Relaxed crystal structures

EuCo2C2 (I4/mmm), relaxed in r2SCAN:
{"group": "I4/mmm", "cell": {"a": 3.334, "c": 10.585}, "sites": [["Eu", "2a", 0, 0, 0], ["Co", "4d", 0, 0.5, 0.25], ["C", "4e", 0, 0, 0.341]]}

WBe2C2 (P63/mmc), relaxed in r2SCAN:
{"group": "P6_3/mmc", "cell": {"a": 2.977, "c": 31.716}, "sites": [["W", "2c", "1/3", "2/3", 0.25], ["W", "4f", "1/3", "2/3", 0.1616], ["C", "4e", 0, 0, 0.2058], ["C", "4e", 0, 0, 0.1176], ["C", "4f", "1/3", "2/3", 0.5396], ["Be", "4e", 0, 0, 0.0594], ["Be", "4f", "1/3", "2/3", 0.6002], ["Be", "4f", "1/3", "2/3", 0.0201]]}
